Relaxed crystal structures

LaSc3Se6 (P21/m), relaxed in r2SCAN+rVV10:
{"group": "P2_1/m", "cell": {"a": 11.2, "b": 3.977, "c": 11.414, "beta": 109.57}, "sites": [["La", "2e", 0.0536, 0.25, 0.2013], ["Sc", "2e", 0.1597, 0.25, 0.5901], ["Sc", "2e", 0.4482, 0.25, 0.3376], ["Sc", "2e", 0.6779, 0.25, 0.9981], ["Se", "2e", 0.1276, 0.25, 0.9664], ["Se", "2e", 0.3885, 0.25, 0.5548], ["Se", "2e", 0.4789, 0.25, 0.114], ["Se", "2e", 0.7225, 0.25, 0.7663], ["Se", "2e", 0.7949, 0.25, 0.2509], ["Se", "2e", 0.9175, 0.25, 0.5853]]}

In2SnSe (P-3m1), relaxed in r2SCAN+rVV10:
{"group": "P-3m1", "cell": {"a": 4.396, "c": 14.411}, "sites": [["In", "2c", 0, 0, 0.0974], ["Se", "2d", "1/3", "2/3", 0.1703], ["In", "2c", 0, 0, 0.3294], ["Sn", "2d", "1/3", "2/3", 0.549]]}

Ag4SnSe5 (P-1), relaxed in r2SCAN+rVV10:
{"group": "P-1", "cell": {"a": 6.881, "b": 6.786, "c": 11.896, "alpha": 91.77, "beta": 88.8, "gamma": 60.37}, "sites": [["Sn", "2i", 0.9039, 0.7057, 0.2702], ["Ag", "2i", 0.2891, -0.0485, 0.206], ["Ag", "2i", 0.5097, 0.474, 0.3722], ["Ag", "2i", 0.5794, 0.4297, 0.1262], ["Ag", "2i", 0.2819, -0.0589, 0.4521], ["Se", "2i", 0.6722, 0.7562, 0.0997], ["Se", "2i", 0.2934, 0.3544, 0.2352], ["Se", "2i", -0.0745, 0.0639, 0.3294], ["Se", "2i", 0.7232, 0.6672, 0.455], ["Se", "2i", 0.1216, 0.8274, 0.0343]]}
